Relaxed surfaces of Rb4NaNb5O15 (Pm)

Miller indices refer to the conventional cell with roughly a = 5.8 Å, b = 3.9 Å, c = 29.1 Å, beta = 92.6°. A slab's termination, or an adsorbate's site, needn't be the most stable one. Unless it was free, the lattice is the bulk crystal's, which may come from another functional.

A (10-5) slab (6 Na, 30 Nb, 90 O and 24 Rb atoms), relaxed in r2SCAN with the first 53 atoms held:
150
Lattice="3.966 0 0 0 40.1654 0 0 0 28.7839" pbc="T T F"
Rb 0 0.341 12.216
Rb 0 8.281 12.224
Rb 0 16.182 12.288
Rb 0 20.179 12.302
Rb 0 24.241 12.323
Rb 0 28.306 12.306
Rb 0 32.377 12.283
Rb 0 36.448 12.259
O 1.983 2.471 12.383
O 1.983 6.183 12.411
O 1.983 10.412 12.423
O 1.983 14.073 12.446
O 1.983 38.505 12.437
O 1.983 18.217 12.542
O 1.983 22.234 12.526
O 1.983 26.304 12.509
O 1.983 30.372 12.481
O 1.983 34.444 12.455
Nb 1.983 2.323 14.2
Nb 1.983 6.223 14.221
Nb 1.983 10.238 14.227
Nb 1.983 14.11 14.251
Nb 1.983 18.135 14.348
Nb 1.983 22.176 14.349
Nb 1.983 26.239 14.335
Nb 1.983 30.309 14.31
Nb 1.983 34.381 14.283
Nb 1.983 38.459 14.266
O 1.983 0.411 14.445
O 1.983 8.305 14.433
O 0 2.346 14.472
O 0 6.371 14.499
O 0 10.241 14.511
O 0 14.229 14.5
O 1.983 16.222 14.507
O 1.983 24.353 14.531
O 1.983 28.426 14.509
O 0 30.451 14.529
O 1.983 32.497 14.483
O 0 34.519 14.503
O 1.983 36.564 14.47
O 0 38.617 14.523
O 1.983 4.342 14.554
O 1.983 12.238 14.606
O 0 18.253 14.584
O 1.983 20.288 14.553
O 0 22.312 14.573
O 0 26.379 14.555
Na 0 0.354 16.05
Na 0 8.243 16.062
Rb 0 12.184 16.554
Rb 0 16.181 16.568
Rb 0 20.243 16.589
Rb 0 12.306 7.371
Rb 0 20.217 7.44
Rb 0 4.466 7.574
Rb 0 28.11 7.741
Rb 0 0.313 7.752
Rb 0 32.307 7.828
Rb 0 36.41 7.801
O 1.983 2.332 8.038
O 1.983 10.4 8.005
O 1.983 14.2 8.005
O 1.983 6.297 8.052
O 1.983 18.327 8.052
O 1.983 22.099 8.093
O 1.983 30.308 8.134
O 1.983 34.401 8.112
O 1.983 38.45 8.082
O 1.983 26.277 8.177
Nb 1.983 10.317 9.749
Nb 1.983 14.303 9.748
Nb 1.983 2.359 9.837
Nb 1.983 6.425 9.798
Nb 1.983 18.203 9.791
Nb 1.983 22.172 9.836
Nb 1.983 26.095 9.919
Nb 1.983 30.232 9.93
Nb 1.983 34.365 9.913
Nb 1.983 38.453 9.884
O 1.983 0.31 10.108
O 0 2.321 10.144
O 1.983 4.276 10.122
O 0 10.332 10.138
O 1.983 12.276 10.135
O 0 14.202 10.143
O 1.983 36.485 10.141
O 0 6.228 10.161
O 1.983 8.305 10.175
O 1.983 16.236 10.183
O 0 18.246 10.178
O 1.983 20.214 10.199
O 0 22.203 10.213
O 1.983 24.226 10.231
O 1.983 28.382 10.182
O 0 30.422 10.217
O 1.983 32.464 10.157
O 0 34.474 10.194
O 0 38.48 10.164
O 0 26.325 10.265
Na 0 4.333 11.497
Na 0 12.27 11.486
Rb 0 4.322 16.51
Rb 0 36.531 16.517
Rb 0 24.277 16.594
Rb 0 28.323 16.592
Rb 0 32.391 16.577
O 1.983 38.715 16.807
O 1.983 2.168 16.886
O 1.983 6.498 16.94
O 1.983 30.379 16.946
O 1.983 34.511 16.934
O 1.983 10.052 16.957
O 1.983 18.213 17.011
O 1.983 22.268 16.984
O 1.983 26.303 16.964
O 1.983 14.166 17.106
Nb 1.983 38.655 18.594
Nb 1.983 2.23 18.657
Nb 1.983 6.387 18.711
Nb 1.983 10.121 18.73
Nb 1.983 26.235 18.742
Nb 1.983 30.262 18.73
Nb 1.983 34.385 18.713
Nb 1.983 18.318 18.785
Nb 1.983 22.277 18.757
Nb 1.983 14.296 18.868
O 0 38.614 18.945
O 0 2.349 19.046
O 1.983 20.235 19.016
O 1.983 24.315 18.997
O 1.983 28.416 18.973
O 1.983 32.58 18.963
O 0 6.23 19.092
O 0 10.113 19.117
O 1.983 16.14 19.099
O 0 18.192 19.123
O 0 22.276 19.087
O 0 26.359 19.071
O 0 30.482 19.066
O 0 34.643 19.145
O 1.983 36.725 19.139
O 1.983 0.377 19.174
O 1.983 4.29 19.153
O 1.983 8.196 19.305
O 1.983 12.027 19.295
O 0 14.092 19.331
Na 0 36.663 20.102
Na 0 4.279 20.15
Rb 0 12.023 21.069

A (10-5) slab (6 Na, 30 Nb, 90 O and 24 Rb atoms), relaxed in r2SCAN with the first 53 atoms held:
150
Lattice="3.966 0 0 0 40.1654 0 0 0 28.805" pbc="T T F"
Rb 0 0.341 12.216
Rb 0 8.281 12.224
Rb 0 16.182 12.288
Rb 0 24.241 12.323
Rb 0 28.306 12.306
Rb 0 32.377 12.283
Rb 0 36.448 12.259
O 1.983 2.471 12.383
O 1.983 6.183 12.411
O 1.983 10.412 12.423
O 1.983 14.073 12.446
O 1.983 38.505 12.437
O 1.983 18.217 12.542
O 1.983 22.234 12.526
O 1.983 26.304 12.509
O 1.983 30.372 12.481
O 1.983 34.444 12.455
Nb 1.983 2.323 14.2
Nb 1.983 6.223 14.221
Nb 1.983 10.238 14.227
Nb 1.983 14.11 14.251
Nb 1.983 18.135 14.348
Nb 1.983 22.176 14.349
Nb 1.983 26.239 14.335
Nb 1.983 30.309 14.31
Nb 1.983 34.381 14.283
Nb 1.983 38.459 14.266
O 1.983 0.411 14.445
O 1.983 8.305 14.433
O 0 2.346 14.472
O 0 6.371 14.499
O 0 10.241 14.511
O 0 14.229 14.5
O 1.983 16.222 14.507
O 1.983 24.353 14.531
O 1.983 28.426 14.509
O 0 30.451 14.529
O 1.983 32.497 14.483
O 0 34.519 14.503
O 1.983 36.564 14.47
O 0 38.617 14.523
O 1.983 4.342 14.554
O 1.983 12.238 14.606
O 0 18.253 14.584
O 1.983 20.288 14.553
O 0 22.312 14.573
O 0 26.379 14.555
Na 0 0.354 16.05
Na 0 8.243 16.062
Rb 0 12.184 16.554
Rb 0 16.181 16.568
Rb 0 20.243 16.589
Rb 0 24.308 16.572
Rb 0 12.291 7.324
Rb 0 20.289 7.272
Rb 0 4.457 7.55
Rb 0 0.305 7.731
Rb 0 32.154 7.651
Rb 0 36.362 7.775
O 1.983 18.324 7.888
O 1.983 22.181 7.926
O 1.983 2.342 8.023
O 1.983 6.299 8.034
O 1.983 10.393 7.993
O 1.983 14.188 7.963
O 1.983 26.272 8.019
O 1.983 30.356 8.147
O 1.983 34.359 8.093
O 1.983 38.452 8.065
Nb 1.983 18.238 9.626
Nb 1.983 10.311 9.736
Nb 1.983 14.321 9.702
Nb 1.983 22.292 9.661
Nb 1.983 26.222 9.711
Nb 1.983 2.349 9.822
Nb 1.983 6.413 9.779
Nb 1.983 30.156 9.882
Nb 1.983 34.297 9.887
Nb 1.983 38.428 9.865
O 0 18.229 10.033
O 1.983 20.213 10.013
O 1.983 0.355 10.098
O 0 2.358 10.136
O 1.983 4.306 10.114
O 0 6.251 10.149
O 0 10.342 10.13
O 1.983 12.282 10.119
O 0 14.21 10.114
O 1.983 16.245 10.105
O 0 22.207 10.058
O 1.983 24.211 10.11
O 1.983 36.516 10.122
O 1.983 8.314 10.167
O 0 26.247 10.188
O 1.983 28.287 10.186
O 0 30.379 10.243
O 1.983 32.446 10.164
O 0 34.483 10.186
O 0 38.519 10.154
Na 0 4.345 11.481
Na 0 12.283 11.461
Rb 0 20.216 12.017
Rb 0 4.318 16.508
Rb 0 36.524 16.522
Rb 0 28.336 16.578
Rb 0 32.387 16.573
O 1.983 38.704 16.829
O 1.983 2.167 16.905
O 1.983 6.493 16.937
O 1.983 10.066 16.957
O 1.983 22.282 17.038
O 1.983 26.325 17.012
O 1.983 30.377 16.996
O 1.983 34.497 16.974
O 1.983 18.166 17.091
O 1.983 14.2 17.202
Nb 1.983 38.645 18.613
Nb 1.983 2.23 18.673
Nb 1.983 6.388 18.705
Nb 1.983 10.127 18.727
Nb 1.983 34.369 18.748
Nb 1.983 22.364 18.806
Nb 1.983 26.303 18.781
Nb 1.983 30.276 18.771
Nb 1.983 18.332 18.857
Nb 1.983 14.175 18.965
O 1.983 24.299 19.037
O 1.983 28.398 19.016
O 1.983 32.554 18.994
O 0 38.601 18.969
O 0 2.351 19.07
O 1.983 4.302 19.146
O 0 6.258 19.099
O 0 10.189 19.098
O 1.983 20.176 19.076
O 0 26.345 19.116
O 0 30.461 19.112
O 1.983 0.372 19.178
O 0 22.249 19.151
O 0 34.621 19.183
O 1.983 36.707 19.157
O 1.983 8.235 19.264
O 1.983 12.119 19.305
O 0 18.138 19.29
O 1.983 16.08 19.418
O 0 14.103 19.463
Na 0 36.651 20.122
Na 0 4.297 20.153
Rb 0 11.93 21.23
Rb 0 16.269 21.297

A (011) slab (8 Na, 40 Nb, 120 O and 32 Rb atoms), relaxed in r2SCAN with the first 70 atoms held:
200
Lattice="5.8464 0 0 9.9271 29.5734 0 0 0 31.637" pbc="T T F"
O 8.94 18.92 13.062
O 2.56 5.686 13.272
Na 5.058 6.08 13.325
Nb 10.31 20.619 13.292
O 8.932 21.813 13.453
O 11.743 21.846 13.458
O 5.197 8.492 13.652
Rb 8.078 8.652 13.673
Nb 13.111 23.545 13.688
O 11.734 24.736 13.849
O 8.697 24.776 13.854
O 7.93 11.42 14.048
Na 4.598 11.791 14.098
Nb 10.053 26.473 14.084
O 14.53 27.667 14.246
O 11.493 27.7 14.25
O 4.784 14.202 14.424
Rb 7.655 14.399 14.451
Nb 12.816 29.396 14.48
O 1.515 0.987 14.637
O 4.313 1.098 14.652
O 7.572 17.179 14.827
Rb 10.461 17.304 14.844
Nb 5.571 2.799 14.882
O 7.11 3.911 15.033
O 4.279 4.049 15.052
O 10.373 20.102 15.223
Rb 7.416 20.232 15.24
Nb 2.354 5.615 15.263
O 6.765 6.711 15.412
O 3.826 6.872 15.434
O 13.176 23.029 15.619
Rb 10.218 23.159 15.637
Nb 5.096 8.521 15.657
O 6.625 9.656 15.81
O 3.802 9.777 15.827
Nb 7.747 11.355 16.04
O 10.123 25.957 16.015
Rb 13.01 26.087 16.033
O 6.32 12.48 16.192
O 9.233 12.572 16.205
Nb 10.551 14.224 16.429
O 12.908 28.885 16.411
Rb 9.926 29.038 16.432
O 9.185 15.431 16.592
O 6.149 15.456 16.595
O 5.671 2.278 16.813
Rb 2.722 2.365 16.825
Nb 7.506 17.162 16.826
O 8.94 18.388 16.992
O 11.975 18.354 16.987
O 2.56 5.154 17.202
Nb 10.31 20.087 17.222
Na 5.058 5.548 17.255
O 8.932 21.281 17.384
O 11.743 21.314 17.388
O 5.197 7.961 17.582
Rb 8.078 8.12 17.604
Nb 13.111 23.013 17.618
O 8.697 24.244 17.784
O 11.734 24.204 17.779
O 7.93 10.889 17.978
Na 4.598 11.259 18.028
Nb 10.053 25.941 18.014
O 14.53 27.135 18.176
O 11.493 27.168 18.18
O 4.784 13.67 18.355
Rb 7.655 13.867 18.381
Nb 12.816 28.864 18.41
O 1.515 0.455 18.567
O 7.858 11.41 7.191
Rb 13.091 27.189 7.862
O 9.517 13.857 8.014
O 6.389 13.857 8.179
O 10.173 27.112 8.216
Rb 5.846 0.642 8.262
Nb 7.935 12.785 8.254
O 6.43 16.609 8.48
O 3.015 0.413 8.586
Rb 2.628 3.602 8.643
Nb 10.744 15.281 8.62
O 9.398 16.548 8.568
O 9.205 19.348 8.8
O 12.201 19.358 8.94
O 5.603 3.404 8.985
Nb 7.632 18.082 8.984
Rb 7.941 9.128 9.098
O 11.717 22.257 9.12
O 14.06 24.774 9.128
Nb 10.283 20.912 9.359
O 8.946 22.04 9.363
O 2.603 6.295 9.475
Na 4.957 6.451 9.76
O 5.122 9.056 9.802
Nb 12.681 23.887 9.78
O 11.443 25.229 9.874
O 8.067 12.076 10.017
Nb 10.175 27.118 10.004
O 14.52 28.165 10.269
O 11.566 28.292 10.333
Nb 2.891 0.419 10.394
O 10.767 14.909 10.416
Na 4.853 11.996 10.531
O 1.493 1.583 10.605
Rb 7.783 14.961 10.558
O 4.355 1.646 10.75
Nb 5.504 3.308 10.787
O 7.697 17.775 10.801
Rb 10.55 17.8 10.888
O 7.085 4.46 11.104
O 4.24 4.593 11.116
Nb 2.192 6.123 11.242
O 10.409 20.606 11.221
Rb 7.418 20.712 11.257
O 6.603 7.288 11.453
O 3.729 7.5 11.595
Nb 4.935 8.947 11.592
O 13.069 23.53 11.631
Rb 10.002 23.717 11.6
O 6.637 10.307 11.779
O 3.715 10.415 11.899
Nb 7.781 11.706 12.094
O 10.087 26.411 12.141
Rb 13.024 26.67 12.057
O 6.469 13.048 12.202
O 9.433 13.194 12.198
Rb 5.852 0.018 12.462
Nb 10.576 14.669 12.553
O 6.283 16.044 12.621
O 12.907 29.418 12.576
O 9.285 15.969 12.655
Rb 2.712 2.892 12.844
O 5.681 2.806 13.017
Nb 7.488 17.644 12.971
O 11.987 18.883 13.027
O 4.364 0.57 18.734
Nb 5.591 2.216 18.687
O 7.565 16.681 18.719
Rb 10.438 16.773 18.755
O 4.285 3.458 18.97
O 1.287 3.347 19.056
Nb 2.394 5.054 19.061
O 10.374 19.593 19.12
Rb 7.424 19.655 19.157
O 6.802 6.133 19.332
O 3.862 6.237 19.36
Nb 5.156 7.962 19.506
O 13.177 22.552 19.524
Rb 10.259 22.472 19.579
O 6.635 9.044 19.825
O 3.865 9.164 19.818
Nb 7.695 10.908 20.022
O 9.169 12.171 20.042
Rb 13.001 25.295 19.967
O 10.107 25.41 19.983
O 6.211 11.966 20.155
Nb 10.432 13.725 20.425
O 12.893 28.257 20.367
Na 5.306 4.821 20.553
O 6.14 15.017 20.553
O 9.088 15.012 20.587
Rb 9.95 28.562 20.714
Nb 7.412 16.488 20.848
O 5.752 1.977 20.927
Rb 2.82 1.512 21.025
O 6.038 17.876 20.984
O 8.964 17.912 20.963
O 2.635 4.612 21.23
Nb 10.346 19.227 21.233
O 11.773 20.794 21.347
O 8.845 20.768 21.393
O 5.217 7.116 21.522
Na 4.566 10.891 21.643
Nb 7.41 21.978 21.674
O 8.048 10.488 21.771
O 8.67 23.713 21.842
Nb 10.051 24.988 21.8
Rb 8.137 7.888 21.885
O 11.408 23.782 21.961
O 4.717 13.187 22.175
Nb 12.895 27.52 22.182
O 11.332 26.509 22.369
O 14.461 26.484 22.35
Rb 7.558 13.253 22.642
O 7.551 16.178 22.637
Nb 5.727 2.147 22.785
Nb 2.616 4.427 23.019
Rb 10.398 16.115 23.007
O 10.388 19.065 23.047
O 4.246 3.323 23.129
O 12.794 28.966 23.144
O 5.515 0.535 23.341
Nb 5.335 6.666 23.324
O 1.576 2.847 23.387
O 6.826 5.48 23.39
Rb 7.445 18.95 23.433
O 7.345 21.859 23.461
O 3.638 5.89 23.809
Rb 10.322 21.837 23.795
O 5.656 8.138 24.176

A (103) slab (6 Na, 30 Nb, 90 O and 24 Rb atoms), relaxed in r2SCAN with the first 53 atoms held:
150
Lattice="3.966 0 0 0 35.0933 0 0 0 30.5741" pbc="T T F"
Rb 0 13.401 12.674
O 1.983 4.847 12.832
O 1.983 22.289 12.847
Rb 0 30.933 12.859
O 1.983 15.579 13.076
O 0 6.854 13.236
Nb 1.983 24.059 13.229
O 0 24.363 13.151
Nb 1.983 6.608 13.321
O 1.983 33.101 13.337
Rb 0 17.521 13.6
O 1.983 26.503 13.619
O 1.983 8.985 13.752
Rb 0 0.002 13.858
O 1.983 19.706 14.051
Nb 1.983 10.748 14.239
O 0 10.994 14.153
Nb 1.983 28.217 14.209
O 1.983 2.216 14.276
O 0 28.494 14.272
Na 0 21.253 14.481
O 1.983 13.125 14.668
Rb 0 4.186 14.795
O 1.983 30.595 14.947
O 0 15.133 15.073
O 1.983 23.944 15.137
O 1.983 6.358 15.2
Nb 1.983 14.888 15.156
Nb 1.983 32.359 15.332
O 0 32.629 15.274
O 1.983 17.27 15.598
Rb 0 25.813 15.645
Rb 0 8.333 15.721
O 1.983 34.871 15.821
O 0 19.324 15.975
O 1.983 10.503 16.117
Nb 1.983 19.038 16.069
O 1.983 27.967 16.136
Nb 1.983 1.514 16.322
O 0 1.772 16.263
O 1.983 21.397 16.449
Rb 0 12.475 16.638
Na 0 29.536 16.577
O 1.983 3.915 16.794
O 1.983 14.643 17.035
Nb 1.983 23.13 17.017
O 0 23.399 17.058
O 0 5.923 17.195
O 1.983 32.268 17.235
Nb 1.983 5.674 17.275
Rb 0 16.617 17.556
O 1.983 8.063 17.715
Rb 0 34.149 17.742
O 1.983 2.372 7.61
O 1.983 19.516 7.893
O 0 21.524 8.144
O 1.983 12.329 8.249
Rb 0 14.304 8.242
O 0 4.129 8.388
Nb 1.983 21.173 8.409
O 1.983 29.893 8.512
Rb 0 31.85 8.45
Nb 1.983 3.844 8.554
O 1.983 6.052 8.74
O 1.983 23.701 8.757
Rb 0 0.84 9.294
O 0 7.896 9.284
O 1.983 16.443 9.305
Na 0 17.883 9.267
O 0 25.576 9.399
Nb 1.983 7.76 9.511
O 1.983 33.901 9.508
Nb 1.983 25.343 9.575
O 1.983 9.794 9.674
Nb 1.983 11.737 9.89
O 1.983 27.37 10.018
O 0 11.85 10.23
Nb 1.983 29.302 10.166
O 1.983 3.232 10.347
O 1.983 20.92 10.265
O 0 29.36 10.494
O 1.983 13.894 10.591
Rb 0 22.794 10.699
Rb 0 5.228 10.879
O 1.983 31.442 10.854
Nb 1.983 15.698 10.99
O 0 15.986 11.147
Nb 1.983 33.253 11.211
O 1.983 7.314 11.315
O 1.983 24.772 11.342
O 0 33.513 11.413
O 1.983 18.304 11.539
Na 0 27.189 11.643
O 1.983 0.716 11.811
Rb 0 9.454 11.754
Nb 1.983 19.995 12.078
O 0 20.28 12.196
Nb 1.983 2.426 12.296
O 0 2.717 12.308
O 1.983 11.37 12.477
O 1.983 28.955 12.512
O 1.983 25.606 17.823
Nb 1.983 9.949 17.877
Nb 1.983 27.466 17.937
O 1.983 18.823 18.077
O 0 27.525 18.23
O 1.983 1.262 18.3
O 0 9.999 18.278
Rb 0 20.76 18.637
O 1.983 29.449 18.559
O 1.983 11.928 18.672
Rb 0 3.131 18.865
Na 0 24.98 18.928
O 0 14.032 19.004
O 1.983 22.941 18.993
Nb 1.983 31.331 19.006
O 0 31.459 18.978
Nb 1.983 13.844 19.074
O 1.983 5.463 19.274
O 1.983 16.087 19.586
Rb 0 7.568 19.663
O 1.983 33.58 19.733
Nb 1.983 17.876 19.94
O 0 18.262 19.939
Nb 1.983 0.256 20.19
O 0 0.635 20.164
O 1.983 26.852 20.469
Rb 0 11.501 20.846
O 0 23.389 20.806
Rb 0 29.134 20.766
O 1.983 13.64 20.893
Nb 1.983 23.037 20.901
O 1.983 31.185 20.863
O 1.983 9.301 21.088
Na 0 32.713 21.05
Nb 1.983 5.08 21.159
O 0 5.281 21.232
O 1.983 3.332 21.465
O 1.983 21.371 21.51
Rb 0 15.513 21.674
O 1.983 17.943 21.776
O 1.983 0.217 22.007
Nb 1.983 26.363 22.182
O 1.983 24.551 22.29
O 1.983 6.738 22.444
Rb 0 19.699 22.532
O 0 26.762 22.626
Nb 1.983 8.539 22.694
Rb 0 1.835 22.813
O 0 8.859 23.18

A (103) slab (6 Na, 30 Nb, 90 O and 24 Rb atoms), relaxed in r2SCAN with the first 53 atoms held:
150
Lattice="3.966 0 0 0 35.0933 0 0 0 30.5741" pbc="T T F"
Rb 0 13.401 12.674
O 1.983 4.847 12.832
O 1.983 22.289 12.847
Rb 0 30.933 12.859
O 1.983 15.579 13.076
O 0 6.854 13.236
Nb 1.983 24.059 13.229
O 0 24.363 13.151
Nb 1.983 6.608 13.321
O 1.983 33.101 13.337
Rb 0 17.521 13.6
O 1.983 26.503 13.619
O 1.983 8.985 13.752
Rb 0 0.002 13.858
O 1.983 19.706 14.051
Nb 1.983 10.748 14.239
O 0 10.994 14.153
Nb 1.983 28.217 14.209
O 1.983 2.216 14.276
O 0 28.494 14.272
Na 0 21.253 14.481
O 1.983 13.125 14.668
Rb 0 4.186 14.795
O 1.983 30.595 14.947
O 0 15.133 15.073
O 1.983 23.944 15.137
O 1.983 6.358 15.2
Nb 1.983 14.888 15.156
Nb 1.983 32.359 15.332
O 0 32.629 15.274
O 1.983 17.27 15.598
Rb 0 25.813 15.645
Rb 0 8.333 15.721
O 1.983 34.871 15.821
O 0 19.324 15.975
O 1.983 10.503 16.117
Nb 1.983 19.038 16.069
O 1.983 27.967 16.136
Nb 1.983 1.514 16.322
O 0 1.772 16.263
O 1.983 21.397 16.449
Rb 0 12.475 16.638
Na 0 29.536 16.577
O 1.983 3.915 16.794
O 1.983 14.643 17.035
Nb 1.983 23.13 17.017
O 0 23.399 17.058
O 0 5.923 17.195
O 1.983 32.268 17.235
Nb 1.983 5.674 17.275
Rb 0 16.617 17.556
O 1.983 8.063 17.715
Rb 0 34.149 17.742
O 1.983 2.363 7.615
O 1.983 19.515 7.892
O 0 21.524 8.144
Rb 0 14.302 8.244
O 1.983 12.326 8.25
O 0 4.125 8.388
Nb 1.983 21.171 8.409
O 1.983 29.889 8.515
Rb 0 31.853 8.455
Nb 1.983 3.837 8.554
O 1.983 6.05 8.744
O 1.983 23.699 8.758
Rb 0 0.834 9.295
O 0 7.896 9.285
O 1.983 16.441 9.305
Na 0 17.878 9.27
O 0 25.576 9.398
Nb 1.983 7.755 9.511
O 1.983 33.896 9.508
Nb 1.983 25.341 9.574
O 1.983 9.795 9.677
Nb 1.983 11.733 9.892
O 1.983 27.369 10.023
O 0 11.849 10.235
Nb 1.983 29.3 10.171
O 1.983 3.229 10.348
O 1.983 20.919 10.265
O 0 29.358 10.496
O 1.983 13.893 10.592
Rb 0 22.793 10.698
Rb 0 5.226 10.877
O 1.983 31.438 10.855
Nb 1.983 15.697 10.99
O 0 15.986 11.148
Nb 1.983 33.251 11.212
O 1.983 7.313 11.318
O 1.983 24.772 11.343
O 0 33.511 11.414
O 1.983 18.304 11.539
Na 0 27.178 11.636
O 1.983 0.713 11.811
Rb 0 9.45 11.752
Nb 1.983 19.994 12.077
O 0 20.281 12.197
Nb 1.983 2.424 12.294
O 0 2.717 12.309
O 1.983 11.371 12.475
O 1.983 28.954 12.509
O 1.983 25.597 17.811
Nb 1.983 9.95 17.881
Nb 1.983 27.459 17.939
O 1.983 18.823 18.076
O 0 27.518 18.227
O 1.983 1.264 18.3
O 0 10 18.274
Rb 0 20.755 18.635
O 1.983 29.445 18.554
O 1.983 11.931 18.668
Rb 0 3.126 18.866
Na 0 24.989 18.93
O 0 14.034 19.002
O 1.983 22.935 18.993
Nb 1.983 31.326 19.002
O 0 31.452 18.973
Nb 1.983 13.846 19.073
O 1.983 5.459 19.275
O 1.983 16.091 19.585
Rb 0 7.57 19.662
O 1.983 33.581 19.734
Nb 1.983 17.878 19.941
O 0 18.266 19.94
Nb 1.983 0.255 20.191
O 0 0.638 20.164
O 1.983 26.852 20.43
Rb 0 11.511 20.847
O 0 23.379 20.802
Rb 0 29.133 20.769
O 1.983 13.645 20.891
Nb 1.983 23.03 20.9
O 1.983 31.185 20.858
O 1.983 9.328 21.019
Na 0 32.706 21.047
Nb 1.983 5.086 21.159
O 0 5.281 21.248
O 1.983 3.34 21.474
O 1.983 21.365 21.51
Rb 0 15.514 21.676
O 1.983 17.941 21.778
O 1.983 0.219 22.007
Nb 1.983 26.352 22.145
O 1.983 24.535 22.284
O 1.983 6.765 22.407
Rb 0 19.696 22.537
Nb 1.983 8.574 22.632
O 0 26.751 22.579
Rb 0 1.835 22.817
O 0 8.899 23.104
